Relaxed structures from a DFT study of interstitial H near the interface of amorphous Al2O3 on amorphous InGaZnO4

They can include metastable forms and reference structures, such as a clean host or a free molecule. Learned potentials proposed many of the starting structures, and made any amorphous part.

A periodic cell (Al52Ga20HIn20O158Zn20, net moment 1 μB), relaxed in r2SCAN:
271
Lattice="11 0 0 0 11 0 0 0 25.6374" pbc="T T T"
O 7.565 9.471 0.211
O 0.288 9.903 0.219
Ga 8.292 3.705 0.28
In 2.554 3.936 0.45
O 5.7 7.164 0.643
Zn 6.931 0.24 0.662
Zn 3.555 0.529 0.657
O 8.965 5.287 1.032
In 9.408 9.091 1.024
Ga 5.691 5.274 1.061
In 10.934 6.115 1.116
In 3.566 7.466 1.068
O 1.383 7.692 1.109
O 5.843 3.203 1.162
O 3.834 5.352 1.289
O 3.054 2.19 1.608
O 9.063 2.637 1.604
Zn 10.966 2.87 1.628
O 3.315 9.836 1.62
O 0.409 0.95 1.736
Zn 1.446 9.6 1.835
O 0.92 4.451 2.156
O 5.83 0.272 2.341
O 9.598 7.488 2.47
O 8.813 10.568 2.473
Ga 5.849 2.104 2.573
O 6.408 5.531 2.848
Zn 8.438 5.736 2.89
Ga 10.385 0.282 3.102
O 4.312 7.657 3.068
Ga 2.862 2.135 3.39
In 4.307 9.805 3.444
Zn 8.875 2.854 3.517
O 0.392 9.685 3.481
O 1.072 6.722 3.667
O 7.184 2.068 3.84
O 4.618 2.701 3.858
Ga 1.322 4.881 3.943
Ga 10.674 7.899 3.891
Zn 5.01 4.697 3.987
In 7.392 10.896 4.136
O 3.06 0.443 4.229
O 9.365 4.555 4.231
Zn 2.905 7.095 4.285
In 6.071 7.291 4.304
O 1.627 3.005 4.369
O 6.043 9.353 4.442
O 10.122 1.466 4.485
O 3.203 5.168 4.526
O 7.966 6.909 5.041
H 3.496 0.669 5.073
O 2.972 8.853 5.095
Zn 1.267 9.665 5.268
Ga 5.695 2.42 5.521
O 6.175 4.213 5.546
O 8.786 10.079 5.512
Zn 0.07 3.013 5.66
O 10.738 8.179 5.694
O 6.468 0.825 5.897
O 0.84 4.95 5.863
In 8.316 4.986 5.973
O 5.026 6.827 6.111
In 2.762 4.036 6.349
In 9.755 0.602 6.511
O 4.048 2.264 6.525
In 8.681 8.266 6.623
Zn 0.326 6.582 6.751
O 0.817 10.756 6.81
In 3.896 8.329 6.946
O 9.623 2.706 6.975
Zn 2.561 0.945 7.24
O 1.404 2.578 7.194
O 4.065 10.427 7.339
Zn 5.638 5.417 7.386
O 9.455 6.351 7.387
O 1.725 7.769 7.634
In 6.319 10.841 7.688
O 7.425 4.511 7.808
O 7.009 8.829 7.809
O 3.984 4.487 7.97
O 8.395 0.461 8.145
Ga 0.797 9.363 8.072
In 8.047 2.606 8.512
Ga 4.363 2.727 8.536
O 6.035 1.912 8.602
O 10.073 9.068 8.668
In 0.223 3.099 8.854
Zn 8.561 5.565 9.026
O 4.172 8.352 9.067
O 3.27 1.22 9.152
O 5.893 6.136 9.279
Ga 3.843 10.246 9.258
O 10.909 1.132 9.533
O 1.94 9.807 9.476
Zn 2.278 7.589 9.59
O 9.411 3.839 9.651
In 6.295 8.167 9.678
O 5.653 10.442 9.83
O 1.717 3.922 10.02
In 9.299 10.945 10.005
Zn 1.588 0.568 10.203
Ga 9.981 7.921 10.193
O 8.316 7.082 10.252
O 4.553 3.432 10.372
Ga 4.724 5.295 10.396
O 0.501 6.952 10.397
Zn 6.061 1.329 10.546
O 8.018 1.545 10.586
O 3.219 6.419 10.791
Ga 2.9 3.021 11.198
O 9.77 9.402 11.341
In 1.252 5.365 11.615
In 9.162 2.86 11.725
O 2.184 1.436 11.757
O 3.403 9.379 11.854
Zn 7.543 6.296 11.991
Ga 4.238 7.535 11.998
O 5.911 8.504 11.967
O 5.456 5.948 12.053
O 10.939 3.726 12.189
O 5.212 1.252 12.251
O 8.125 4.549 12.418
Zn 5.026 10.352 12.389
O 2.865 4.253 12.536
O 10.129 1.126 12.795
Ga 0.951 1.302 13.101
Ga 9.81 8.95 13.138
O 8.317 7.758 13.236
Ga 2.294 9.134 13.334
O 0.56 8.276 13.436
Zn 4.355 4.918 13.464
O 3.263 7.358 13.522
Ga 5.933 2.055 13.7
O 0.635 5.602 13.69
O 7.791 2.205 13.793
Ga 6.705 8.452 13.78
Al 0.009 4.004 13.945
O 1.525 10.769 13.93
O 5.876 3.857 14.033
Al 7.754 4.078 14.076
O 6.268 10.21 14.066
O 0.999 2.612 14.357
O 9.502 9.938 14.632
Al 0.665 6.992 14.678
In 9.303 1.064 14.805
O 9.469 3.864 14.849
O 7.472 5.596 15.049
O 3.132 9.254 15.106
O 5.743 7.626 15.226
Al 3.664 7.529 15.335
O 5.319 1.461 15.383
O 4.139 5.715 15.362
O 10.222 7.244 15.638
Al 1.964 10.454 15.665
Al 6.187 10.942 15.672
O 3.076 3.423 15.849
Al 5.838 5.701 15.843
O 1.993 6.795 15.775
Al 1.404 2.547 16.114
Al 2.481 5.073 16.121
Al 8.656 6.496 16.059
Al 9.842 8.983 16.113
O 7.827 0.306 16.232
O 2.252 1.022 16.31
O 0.698 4.281 16.34
O 10.535 1.883 16.447
Al 4.598 2.77 16.421
O 8.191 8.247 16.369
O 0.493 9.67 16.378
Al 9.844 3.589 16.679
O 5.749 4.107 16.785
O 5.538 9.766 16.799
Al 6.516 8.23 16.938
O 8.075 2.803 17.225
O 8.92 5.145 17.205
O 3.978 7.689 17.301
O 6.641 6.404 17.377
Al 7.285 4.31 17.629
O 2.739 10.181 17.7
Al 7.9 1.154 17.78
O 4.297 1.94 17.934
O 2.592 5.233 17.888
Al 4.203 9.333 17.856
O 1.537 2.557 18.1
Al 0.999 9.588 18.087
Al 2.638 1.062 18.154
Al 2.755 6.901 18.345
O 10.29 3.496 18.523
Al 1.132 4.33 18.519
O 10.174 9.088 18.52
O 1.382 7.958 18.576
O 6.486 0.539 18.653
Al 10.886 1.794 18.685
O 6.75 8.513 18.719
O 0.86 0.196 18.848
O 9.324 0.809 18.758
O 0.099 5.76 18.84
Al 7.201 6.795 19.147
Al 9.455 5.047 19.211
O 7.462 4.738 19.335
O 8.936 6.838 19.345
Al 10.692 7.435 19.262
Al 5.116 1.514 19.474
O 4.559 9.354 19.64
Al 9.48 10.29 19.645
Al 6.386 9.976 19.795
O 3.343 0.886 19.895
O 3.463 6.768 19.962
O 1.841 4.27 20.302
O 5.985 2.804 20.446
O 5.951 6.395 20.352
O 0.429 1.899 20.477
O 7.998 10.177 20.513
Al 0.968 0.186 20.729
Al 6.151 4.626 20.773
Al 4.85 7.769 20.752
O 2.067 9.751 20.844
O 5.575 0.354 20.887
O 9.773 4.708 20.938
Al 2.939 5.469 21.027
O 0.114 7.462 20.99
Al 3.755 10.466 20.952
O 10.444 10.34 21.08
Al 1.301 3.021 21.437
O 6.205 8.781 21.471
O 4.368 4.567 21.611
Al 6.596 1.661 21.802
Al 0.068 5.77 21.806
Al 1.671 8.161 21.759
O 3.62 8.265 22.013
Al 7.599 9.613 22.138
O 8.262 2.328 22.223
O 1.839 6.279 22.153
O 7.185 4.846 22.29
Al 8.867 4.18 22.372
O 0.998 0.437 22.545
O 2.685 2.449 22.468
O 0.453 3.978 22.623
O 3.869 10.936 22.76
Al 4.136 3.361 22.889
Al 10.61 10.217 22.87
O 7.006 0.104 23.017
O 9.061 9.061 22.991
O 5.607 2.393 23.113
O 9.794 5.923 23.09
Al 2.466 0.857 23.297
O 0.769 8.833 23.264
O 5.024 6.434 23.591
Al 4.149 7.907 23.632
Al 6.574 5.744 23.697
Al 5.356 10.824 23.732
Al 8.687 1.686 23.84
Al 9.277 7.443 23.754
O 9.99 0.511 24.181
O 9.308 3.515 24.174
O 7.579 7.145 24.19
O 5.364 9.119 24.248
Al 0.086 3.924 24.307
O 4.046 3.46 24.66
O 2.839 8.05 24.77
O 2.151 0.544 24.961
Al 5.708 2.645 25.002
Al 1.048 8.381 24.996
O 6.674 4.576 25.072
O 5.197 0.805 25.219
O 7.5 1.942 25.162
O 0.991 5.143 25.179
O 10.265 7.657 25.216
Al 6.557 8.204 25.194
O 0.572 2.572 25.334
Al 0.443 0.736 25.495

A periodic cell (Al52Ga20HIn20O158Zn20, charge +1), relaxed in r2SCAN:
271
Lattice="11 0 0 0 11 0 0 0 25.6374" pbc="T T T"
O 7.579 9.452 0.219
O 0.295 9.888 0.231
Ga 8.317 3.769 0.301
In 2.584 3.917 0.481
Zn 6.965 0.242 0.609
Zn 3.558 0.521 0.66
O 5.716 7.166 0.682
In 9.42 9.038 1.04
Ga 5.698 5.272 1.084
O 8.978 5.333 1.134
In 3.575 7.467 1.059
O 5.84 3.204 1.156
In 10.964 6.115 1.221
O 1.391 7.689 1.152
O 3.842 5.356 1.306
O 3.362 9.761 1.525
O 3.099 2.183 1.639
O 9.102 2.646 1.56
Zn 0.002 2.868 1.61
O 0.452 0.95 1.705
Zn 1.486 9.616 1.83
O 0.96 4.413 2.225
O 5.843 0.24 2.301
O 8.833 10.573 2.414
Ga 5.805 2.078 2.539
O 9.678 7.556 2.598
O 6.389 5.502 2.879
Ga 10.41 0.264 3.025
Zn 8.486 5.805 3.011
O 4.269 7.654 3.091
Ga 2.87 1.997 3.433
In 4.31 9.819 3.395
Zn 8.852 2.853 3.455
O 0.458 9.73 3.526
O 7.178 2.019 3.776
O 1.036 6.679 3.763
O 4.625 2.629 3.886
O 2.98 0.298 4.05
Zn 4.993 4.635 4.005
Ga 1.366 4.816 3.999
Ga 10.793 8.011 4.023
In 7.379 10.838 4.017
O 9.403 4.497 4.233
In 6.053 7.253 4.242
Zn 2.861 7.082 4.266
O 10.145 1.453 4.387
O 6.039 9.316 4.398
O 1.695 2.91 4.489
O 3.213 5.136 4.587
O 7.942 6.766 4.983
Zn 1.685 10.327 5.051
O 2.907 8.817 5.166
O 8.742 9.93 5.388
Ga 5.758 2.323 5.487
O 6.209 4.13 5.537
Zn 10.992 3.025 5.715
O 6.738 0.833 5.923
O 0.863 4.827 5.875
O 10.723 8.12 5.883
In 8.298 4.78 5.975
O 5.111 6.769 6.091
In 9.592 0.587 6.256
In 2.762 3.772 6.337
In 8.643 8.105 6.525
O 4.188 2.111 6.562
H 4.183 0.195 6.685
O 9.306 2.722 6.667
Zn 0.277 6.384 6.746
O 0.652 10.728 6.663
In 3.829 8.138 6.876
O 4.435 10.359 7.146
Zn 5.618 5.302 7.32
O 1.2 2.614 7.382
O 9.408 6.204 7.363
O 1.741 7.529 7.587
Ga 0.666 9.076 7.589
In 6.596 10.76 7.663
O 7.133 8.748 7.812
O 3.997 4.353 7.935
O 7.361 4.439 7.863
Zn 1.64 0.834 8.03
O 8.625 0.431 8.11
Ga 4.449 2.573 8.464
In 8.1 2.552 8.457
O 6.141 1.775 8.634
O 10.128 8.99 8.63
O 4.171 8.381 8.922
Zn 8.492 5.525 9.01
O 1.958 9.823 9.013
Ga 3.936 10.266 9.025
O 3.343 1.094 9.111
In 0.314 3.119 9.24
O 5.86 6.143 9.22
Zn 2.263 7.649 9.531
O 9.405 3.761 9.636
In 6.275 8.14 9.63
O 0.305 1.017 9.652
O 5.74 10.328 9.729
In 9.579 10.906 9.912
O 1.891 4.021 10.072
Ga 10.009 7.875 10.143
O 8.332 7.043 10.238
O 4.612 3.367 10.322
Ga 4.724 5.222 10.297
O 0.548 6.949 10.393
Zn 6.22 1.149 10.54
O 8.174 1.394 10.541
Zn 1.908 10.996 10.64
O 3.267 6.443 10.711
Ga 3.007 3.006 11.223
O 9.842 9.368 11.291
In 1.331 5.409 11.632
O 3.071 9.687 11.735
O 2.212 1.481 11.781
In 9.114 2.774 11.784
O 5.499 5.854 12.004
Zn 7.585 6.27 11.985
Ga 4.295 7.324 12.008
O 5.714 8.54 11.966
O 10.936 3.713 12.086
O 5.257 1.219 12.183
O 8.142 4.523 12.407
Zn 4.835 10.357 12.387
O 2.932 4.28 12.532
O 10.166 1.125 12.807
Ga 0.977 1.349 13.123
O 8.229 7.822 13.138
Ga 9.778 8.955 13.091
Ga 2.22 9.173 13.328
O 3.24 7.472 13.442
O 0.52 8.277 13.421
Zn 4.414 4.818 13.508
O 0.595 5.609 13.633
Ga 5.97 1.984 13.669
O 7.828 2.174 13.734
Ga 6.638 8.501 13.753
Al 10.97 4.008 13.852
O 5.917 3.784 14.017
O 6.187 10.25 14.04
O 1.463 10.8 13.968
Al 7.754 4.078 14.073
O 1.022 2.695 14.33
O 9.467 9.927 14.588
Al 0.622 6.983 14.652
In 9.319 1.044 14.81
O 9.466 3.878 14.812
O 7.447 5.622 15.01
O 3.105 9.28 15.075
O 5.72 7.667 15.206
O 4.149 5.748 15.303
Al 3.652 7.563 15.309
O 5.317 1.474 15.363
O 10.183 7.236 15.606
O 1.988 6.797 15.695
Al 1.951 10.472 15.696
Al 6.164 10.951 15.672
O 3.085 3.453 15.828
Al 5.834 5.749 15.852
Al 1.398 2.577 16.1
Al 2.473 5.093 16.106
Al 8.612 6.507 16.071
Al 9.826 8.985 16.07
O 7.817 0.295 16.212
O 2.255 1.056 16.294
O 10.538 1.901 16.386
Al 4.602 2.789 16.408
O 0.698 4.303 16.365
O 8.181 8.275 16.351
O 0.457 9.684 16.378
Al 9.849 3.598 16.66
O 5.748 4.141 16.765
O 5.515 9.781 16.797
Al 6.519 8.271 16.945
O 8.067 2.786 17.186
O 8.899 5.135 17.176
O 3.954 7.702 17.274
O 6.655 6.449 17.351
Al 7.287 4.283 17.624
O 2.713 10.191 17.657
Al 7.904 1.143 17.768
O 4.304 1.961 17.922
O 2.594 5.258 17.866
Al 4.178 9.343 17.854
Al 2.635 1.085 18.147
O 1.527 2.57 18.096
Al 0.968 9.598 18.094
Al 2.756 6.914 18.353
O 10.27 3.494 18.509
Al 1.131 4.348 18.498
O 6.487 0.543 18.639
O 1.378 7.965 18.557
O 10.175 9.095 18.551
O 9.332 0.813 18.745
Al 10.89 1.81 18.725
O 6.755 8.531 18.718
O 0.089 5.764 18.825
O 0.865 0.21 18.855
Al 7.201 6.806 19.144
Al 9.452 5.046 19.216
O 7.459 4.741 19.318
O 8.934 6.837 19.331
Al 10.69 7.438 19.265
Al 5.123 1.526 19.468
O 4.548 9.357 19.629
Al 9.477 10.303 19.66
Al 6.382 9.986 19.801
O 3.348 0.892 19.872
O 3.466 6.773 19.959
O 1.839 4.283 20.293
O 5.952 6.399 20.342
O 5.999 2.807 20.447
O 0.433 1.91 20.494
O 7.992 10.197 20.521
Al 0.97 0.19 20.743
Al 6.151 4.629 20.779
Al 4.849 7.773 20.754
O 2.073 9.756 20.847
O 5.57 0.362 20.874
O 9.781 4.709 20.939
Al 3.758 10.482 20.945
Al 2.94 5.476 21.027
O 0.122 7.463 20.987
O 10.442 10.353 21.09
Al 1.308 3.041 21.446
O 6.204 8.787 21.458
O 4.371 4.575 21.608
Al 6.605 1.66 21.817
Al 0.072 5.779 21.811
Al 1.673 8.166 21.772
O 3.623 8.253 22.019
Al 7.596 9.616 22.143
O 8.275 2.34 22.249
O 1.843 6.282 22.157
O 7.191 4.856 22.293
Al 8.876 4.199 22.384
O 2.693 2.459 22.468
O 1.004 0.437 22.554
O 0.465 3.998 22.639
O 3.871 10.938 22.75
Al 4.143 3.375 22.896
Al 10.609 10.22 22.881
O 6.979 0.094 23.01
O 9.059 9.067 23
O 5.619 2.416 23.113
O 9.792 5.934 23.086
Al 2.475 0.864 23.297
O 0.759 8.827 23.276
O 5.028 6.417 23.619
Al 4.14 7.883 23.639
Al 6.586 5.746 23.71
Al 5.344 10.803 23.736
Al 9.281 7.45 23.767
Al 8.722 1.726 23.869
O 10.002 0.52 24.192
O 9.327 3.545 24.203
O 7.583 7.15 24.197
Al 0.113 3.942 24.329
O 5.35 9.102 24.261
O 4.06 3.467 24.667
O 2.816 7.998 24.762
O 2.166 0.531 24.957
Al 5.719 2.635 25
Al 1.041 8.359 25.012
O 6.714 4.6 25.102
O 5.2 0.803 25.211
O 7.506 1.944 25.163
O 10.269 7.631 25.241
Al 6.554 8.199 25.207
O 0.606 2.568 25.322
O 0.991 5.139 25.255
Al 0.458 0.726 25.478

A periodic cell (Al52Ga20HIn20O158Zn20, charge -1), relaxed in r2SCAN:
271
Lattice="11 0 0 0 11 0 0 0 25.6374" pbc="T T T"
O 7.579 9.466 0.192
O 0.302 9.903 0.189
Ga 8.266 3.716 0.332
In 2.538 3.916 0.484
Zn 6.97 0.254 0.629
O 5.7 7.155 0.637
Zn 3.555 0.549 0.681
In 9.427 9.061 1.008
Ga 5.684 5.269 1.071
O 8.96 5.291 1.076
In 3.562 7.465 1.061
O 1.383 7.699 1.105
O 5.892 3.186 1.186
In 10.94 6.122 1.179
O 3.83 5.343 1.283
O 3.356 9.793 1.537
O 3.059 2.194 1.638
Zn 10.913 2.877 1.641
O 0.4 0.963 1.694
O 9.005 2.624 1.657
Zn 1.477 9.617 1.806
O 0.918 4.43 2.161
O 5.889 0.287 2.31
O 8.831 10.555 2.415
O 9.634 7.523 2.503
Ga 5.848 2.102 2.614
O 6.382 5.5 2.848
Ga 10.397 0.273 3.047
Zn 8.443 5.782 2.958
O 4.25 7.639 3.064
Ga 2.802 2.026 3.436
In 4.239 9.814 3.442
O 0.426 9.709 3.466
Zn 8.824 2.813 3.586
O 1.036 6.704 3.655
O 4.572 2.688 3.85
Ga 10.727 7.967 3.942
O 7.126 1.993 4.006
Zn 4.954 4.692 3.972
Ga 1.315 4.86 3.953
In 7.369 10.806 3.994
O 2.923 0.345 4.118
O 9.363 4.527 4.219
Zn 2.841 7.11 4.292
In 6.009 7.245 4.285
O 6.023 9.3 4.333
O 10.131 1.438 4.424
O 1.603 3.002 4.397
O 3.179 5.185 4.559
O 7.917 6.835 4.991
Zn 1.607 10.198 5.034
O 2.96 8.835 5.117
Ga 5.59 2.452 5.491
O 6.147 4.203 5.545
O 8.585 10.15 5.557
Zn 0.04 3.071 5.687
O 10.609 8.19 5.734
O 5.934 0.613 5.811
O 0.819 4.984 5.87
H 5.038 0.222 5.95
In 8.323 4.908 5.988
O 5.032 6.834 6.137
In 9.772 0.615 6.417
In 2.724 4.126 6.423
In 8.609 8.226 6.549
O 4.003 2.365 6.571
Zn 0.269 6.61 6.745
O 0.837 10.805 6.731
O 9.42 2.764 6.757
In 3.858 8.311 6.957
Zn 2.567 1.004 7.156
O 1.338 2.635 7.231
O 4.109 10.431 7.299
Zn 5.641 5.443 7.4
O 9.408 6.332 7.378
O 1.724 7.733 7.627
O 7.384 4.526 7.837
O 7.04 8.829 7.849
In 6.429 10.833 7.799
Ga 0.795 9.349 7.923
O 3.984 4.539 8.049
O 8.445 0.512 8.094
O 6.057 1.91 8.528
In 8.082 2.642 8.489
Ga 4.375 2.744 8.53
O 10.111 9.102 8.673
In 0.296 3.153 8.961
Zn 8.538 5.597 9.02
O 3.26 1.241 9.11
O 4.181 8.386 9.076
Ga 3.842 10.285 9.205
O 5.912 6.157 9.301
O 1.936 9.827 9.371
O 10.894 1.212 9.643
O 9.441 3.867 9.624
Zn 2.271 7.648 9.604
In 6.306 8.172 9.711
O 5.625 10.497 9.875
In 9.32 10.931 9.97
O 1.823 3.942 10.065
Zn 1.591 0.549 10.171
Ga 10.017 7.936 10.179
O 8.348 7.092 10.275
O 4.621 3.401 10.389
Ga 4.723 5.29 10.372
O 0.532 6.961 10.424
Zn 6.058 1.412 10.549
O 8.019 1.559 10.554
O 3.232 6.428 10.787
Ga 2.968 2.989 11.237
O 9.813 9.407 11.35
In 1.32 5.382 11.631
O 2.198 1.411 11.747
In 9.19 2.852 11.688
O 3.386 9.366 11.861
O 5.471 5.948 12.046
Zn 7.567 6.277 11.982
Ga 4.242 7.533 11.997
O 5.904 8.517 11.978
O 10.964 3.74 12.154
O 5.204 1.272 12.265
Zn 5.031 10.364 12.325
O 8.146 4.526 12.421
O 2.91 4.232 12.564
O 10.143 1.157 12.821
Ga 0.971 1.296 13.101
Ga 9.818 8.928 13.127
O 8.316 7.748 13.243
Ga 2.297 9.125 13.345
Zn 4.398 4.933 13.46
O 3.279 7.342 13.531
O 0.572 8.26 13.459
Ga 5.938 2.051 13.719
O 0.673 5.578 13.709
O 7.792 2.193 13.825
Ga 6.705 8.458 13.773
Al 0.016 3.987 13.907
O 1.525 10.763 13.944
O 5.896 3.856 14.054
Al 7.776 4.062 14.08
O 6.273 10.214 14.065
O 1.021 2.619 14.356
O 9.511 9.927 14.62
Al 0.681 6.972 14.691
In 9.312 1.052 14.808
O 9.497 3.863 14.848
O 7.489 5.581 15.057
O 3.128 9.24 15.12
O 5.755 7.619 15.23
Al 3.677 7.518 15.341
O 5.329 1.454 15.403
O 4.154 5.705 15.376
O 10.232 7.227 15.643
Al 1.963 10.443 15.677
Al 6.199 10.933 15.672
Al 5.854 5.683 15.844
O 2.007 6.783 15.791
O 3.087 3.409 15.865
Al 1.412 2.538 16.118
Al 2.502 5.062 16.131
Al 8.665 6.485 16.068
Al 9.849 8.971 16.091
O 7.841 0.285 16.241
O 2.256 1.011 16.32
O 10.548 1.876 16.444
Al 4.607 2.759 16.439
O 0.717 4.271 16.394
O 8.206 8.238 16.377
O 0.488 9.664 16.393
Al 9.86 3.579 16.681
O 5.758 4.096 16.802
O 5.546 9.759 16.801
Al 6.525 8.221 16.936
O 8.086 2.787 17.221
O 8.93 5.131 17.211
O 3.992 7.682 17.307
O 6.657 6.396 17.377
Al 7.299 4.293 17.634
O 2.74 10.169 17.709
Al 7.91 1.141 17.783
O 4.301 1.927 17.95
O 2.615 5.224 17.9
Al 4.21 9.327 17.857
O 1.544 2.542 18.117
Al 0.998 9.578 18.103
Al 2.641 1.05 18.167
Al 2.766 6.894 18.347
O 10.29 3.482 18.53
Al 1.136 4.324 18.499
O 1.389 7.944 18.575
O 10.188 9.08 18.555
O 6.494 0.53 18.657
Al 10.895 1.789 18.703
O 6.76 8.505 18.719
O 9.333 0.801 18.765
O 0.102 5.75 18.837
O 0.867 0.19 18.86
Al 7.208 6.785 19.147
Al 9.463 5.034 19.217
O 7.472 4.722 19.339
O 8.941 6.825 19.349
Al 10.698 7.423 19.267
Al 5.122 1.5 19.486
O 4.566 9.344 19.639
Al 9.487 10.287 19.661
Al 6.393 9.966 19.798
O 3.344 0.87 19.907
O 3.47 6.763 19.967
O 1.836 4.27 20.305
O 5.956 6.381 20.345
O 0.434 1.894 20.493
O 5.993 2.791 20.454
O 8.002 10.174 20.521
Al 0.977 0.181 20.741
Al 6.155 4.613 20.777
Al 4.859 7.757 20.753
O 2.066 9.738 20.841
O 5.578 0.341 20.889
O 9.783 4.697 20.942
Al 2.944 5.461 21.025
O 0.12 7.449 20.992
Al 3.758 10.444 20.962
O 10.447 10.345 21.095
Al 1.303 3.026 21.447
O 6.218 8.764 21.464
O 4.371 4.556 21.608
Al 6.6 1.649 21.82
Al 0.078 5.762 21.809
Al 1.674 8.154 21.763
O 3.632 8.275 22.008
Al 7.597 9.609 22.146
O 8.268 2.328 22.231
O 1.852 6.277 22.154
O 7.188 4.845 22.291
Al 8.87 4.189 22.381
O 2.691 2.455 22.471
O 1.016 0.426 22.552
O 0.463 3.986 22.638
O 3.872 10.932 22.763
Al 4.14 3.367 22.906
Al 10.615 10.216 22.882
O 6.986 0.09 23.014
O 9.061 9.059 22.997
O 5.613 2.402 23.119
O 9.794 5.922 23.082
Al 2.479 0.866 23.301
O 0.767 8.822 23.259
O 5.024 6.42 23.564
Al 4.15 7.892 23.627
Al 6.573 5.737 23.703
Al 5.349 10.811 23.746
Al 9.276 7.438 23.756
Al 8.719 1.726 23.853
O 9.998 0.524 24.173
O 9.304 3.537 24.184
O 7.578 7.138 24.19
O 5.362 9.104 24.247
Al 0.081 3.955 24.325
O 4.047 3.454 24.677
O 2.83 8.014 24.748
O 2.162 0.579 24.964
Al 5.711 2.639 25.014
Al 1.049 8.361 24.993
O 6.665 4.571 25.078
O 5.2 0.806 25.219
O 7.512 1.943 25.155
O 0.986 5.162 25.206
O 10.268 7.641 25.211
Al 6.56 8.201 25.2
O 0.549 2.589 25.338
Al 0.449 0.747 25.481
